Relaxed structures from a DFT study of Ni on Rh's site in Rh (Fm-3m)

They can include metastable forms and reference structures, such as a clean host or a free molecule. Learned potentials proposed many of the starting structures, and made any amorphous part.

A periodic cell (NiRh215, net moment 2.4 μB), relaxed in r2SCAN:
216
Lattice="0 11.4064 11.4064 11.4064 0 11.4064 11.4064 11.4064 0" pbc="T T T"
Ni 0 0 0
Rh 1.888 1.888 0
Rh 3.799 3.799 0
Rh 5.703 5.703 0
Rh 7.607 7.607 0
Rh 9.519 9.519 0
Rh 1.888 0 1.888
Rh 0 1.888 1.888
Rh 3.799 1.901 1.901
Rh 1.901 3.799 1.901
Rh 5.704 3.802 1.901
Rh 3.802 5.704 1.901
Rh 7.604 5.703 1.901
Rh 5.703 7.604 1.901
Rh 9.506 7.607 1.901
Rh 7.607 9.506 1.901
Rh 11.406 9.519 1.888
Rh 9.519 11.406 1.888
Rh 3.799 0 3.799
Rh 1.901 1.901 3.799
Rh 5.704 1.901 3.802
Rh 0 3.799 3.799
Rh 3.801 3.801 3.801
Rh 7.604 3.802 3.802
Rh 1.901 5.704 3.802
Rh 5.703 5.703 3.802
Rh 9.505 5.703 3.802
Rh 3.802 7.604 3.802
Rh 7.606 7.606 3.801
Rh 11.406 7.607 3.799
Rh 5.703 9.505 3.802
Rh 9.506 9.506 3.799
Rh 13.307 9.506 3.799
Rh 7.607 11.406 3.799
Rh 11.406 11.406 3.796
Rh 9.506 13.307 3.799
Rh 5.703 0 5.703
Rh 3.802 1.901 5.704
Rh 7.604 1.901 5.703
Rh 1.901 3.802 5.704
Rh 5.703 3.802 5.703
Rh 9.505 3.802 5.703
Rh 0 5.703 5.703
Rh 3.802 5.703 5.703
Rh 7.604 5.703 5.703
Rh 11.406 5.703 5.703
Rh 1.901 7.604 5.703
Rh 5.703 7.604 5.703
Rh 9.505 7.604 5.704
Rh 13.308 7.604 5.704
Rh 3.802 9.505 5.703
Rh 7.604 9.505 5.704
Rh 11.406 9.506 5.701
Rh 15.209 9.505 5.704
Rh 5.703 11.406 5.703
Rh 9.506 11.406 5.701
Rh 13.307 11.406 5.701
Rh 7.604 13.308 5.704
Rh 11.406 13.307 5.701
Rh 9.505 15.209 5.704
Rh 7.607 0 7.607
Rh 5.703 1.901 7.604
Rh 9.506 1.901 7.607
Rh 3.802 3.802 7.604
Rh 7.606 3.801 7.606
Rh 11.406 3.799 7.607
Rh 1.901 5.703 7.604
Rh 5.703 5.703 7.604
Rh 9.505 5.704 7.604
Rh 13.308 5.704 7.604
Rh 0 7.607 7.607
Rh 3.801 7.606 7.606
Rh 7.604 7.604 7.604
Rh 11.406 7.605 7.605
Rh 15.209 7.604 7.604
Rh 1.901 9.506 7.607
Rh 5.704 9.505 7.604
Rh 9.506 9.506 7.604
Rh 13.307 9.506 7.604
Rh 17.109 9.505 7.604
Rh 3.799 11.406 7.607
Rh 7.605 11.406 7.605
Rh 11.406 11.406 7.604
Rh 15.208 11.406 7.605
Rh 5.704 13.308 7.604
Rh 9.506 13.307 7.604
Rh 13.307 13.307 7.604
Rh 7.604 15.209 7.604
Rh 11.406 15.208 7.605
Rh 9.505 17.109 7.604
Rh 9.519 0 9.519
Rh 7.607 1.901 9.506
Rh 11.406 1.888 9.519
Rh 5.703 3.802 9.505
Rh 9.506 3.799 9.506
Rh 13.307 3.799 9.506
Rh 3.802 5.703 9.505
Rh 7.604 5.704 9.505
Rh 11.406 5.701 9.506
Rh 15.209 5.704 9.505
Rh 1.901 7.607 9.506
Rh 5.704 7.604 9.505
Rh 9.506 7.604 9.506
Rh 13.307 7.604 9.506
Rh 17.109 7.604 9.505
Rh 0 9.519 9.519
Rh 3.799 9.506 9.506
Rh 7.604 9.506 9.506
Rh 11.406 9.505 9.505
Rh 15.209 9.506 9.506
Rh 19.014 9.506 9.506
Rh 1.888 11.406 9.519
Rh 5.701 11.406 9.506
Rh 9.505 11.406 9.505
Rh 13.307 11.406 9.505
Rh 17.112 11.406 9.506
Rh 3.799 13.307 9.506
Rh 7.604 13.307 9.506
Rh 11.406 13.307 9.505
Rh 15.209 13.307 9.506
Rh 5.704 15.209 9.505
Rh 9.506 15.209 9.506
Rh 13.307 15.209 9.506
Rh 7.604 17.109 9.505
Rh 11.406 17.112 9.506
Rh 9.506 19.014 9.506
Rh 9.519 1.888 11.406
Rh 7.607 3.799 11.406
Rh 11.406 3.796 11.406
Rh 5.703 5.703 11.406
Rh 9.506 5.701 11.406
Rh 13.307 5.701 11.406
Rh 3.799 7.607 11.406
Rh 7.605 7.605 11.406
Rh 11.406 7.604 11.406
Rh 15.208 7.605 11.406
Rh 1.888 9.519 11.406
Rh 5.701 9.506 11.406
Rh 9.505 9.505 11.406
Rh 13.307 9.505 11.406
Rh 17.112 9.506 11.406
Rh 3.796 11.406 11.406
Rh 7.604 11.406 11.406
Rh 11.406 11.406 11.406
Rh 15.209 11.406 11.406
Rh 19.017 11.406 11.406
Rh 5.701 13.307 11.406
Rh 9.505 13.307 11.406
Rh 13.307 13.307 11.406
Rh 17.112 13.307 11.406
Rh 7.605 15.208 11.406
Rh 11.406 15.209 11.406
Rh 15.208 15.208 11.406
Rh 9.506 17.112 11.406
Rh 13.307 17.112 11.406
Rh 11.406 19.017 11.406
Rh 9.506 3.799 13.307
Rh 7.604 5.704 13.308
Rh 11.406 5.701 13.307
Rh 5.704 7.604 13.308
Rh 9.506 7.604 13.307
Rh 13.307 7.604 13.307
Rh 3.799 9.506 13.307
Rh 7.604 9.506 13.307
Rh 11.406 9.505 13.307
Rh 15.209 9.506 13.307
Rh 5.701 11.406 13.307
Rh 9.505 11.406 13.307
Rh 13.307 11.406 13.307
Rh 17.112 11.406 13.307
Rh 7.604 13.307 13.307
Rh 11.406 13.307 13.307
Rh 15.209 13.307 13.307
Rh 19.014 13.307 13.307
Rh 9.506 15.209 13.307
Rh 13.307 15.209 13.307
Rh 17.109 15.209 13.308
Rh 11.406 17.112 13.307
Rh 15.209 17.109 13.308
Rh 13.307 19.014 13.307
Rh 9.505 5.704 15.209
Rh 7.604 7.604 15.209
Rh 11.406 7.605 15.208
Rh 5.704 9.505 15.209
Rh 9.506 9.506 15.209
Rh 13.307 9.506 15.209
Rh 7.605 11.406 15.208
Rh 11.406 11.406 15.209
Rh 15.208 11.406 15.208
Rh 9.506 13.307 15.209
Rh 13.307 13.307 15.209
Rh 17.109 13.308 15.209
Rh 11.406 15.208 15.208
Rh 15.209 15.209 15.209
Rh 19.012 15.207 15.207
Rh 13.308 17.109 15.209
Rh 17.11 17.11 15.209
Rh 15.207 19.012 15.207
Rh 9.505 7.604 17.109
Rh 7.604 9.505 17.109
Rh 11.406 9.506 17.112
Rh 9.506 11.406 17.112
Rh 13.307 11.406 17.112
Rh 11.406 13.307 17.112
Rh 15.209 13.308 17.109
Rh 13.308 15.209 17.109
Rh 17.11 15.209 17.11
Rh 15.209 17.11 17.11
Rh 19.011 17.11 17.11
Rh 17.11 19.011 17.11
Rh 9.506 9.506 19.014
Rh 11.406 11.406 19.017
Rh 13.307 13.307 19.014
Rh 15.207 15.207 19.012
Rh 17.11 17.11 19.011
Rh 19.012 19.012 19.012
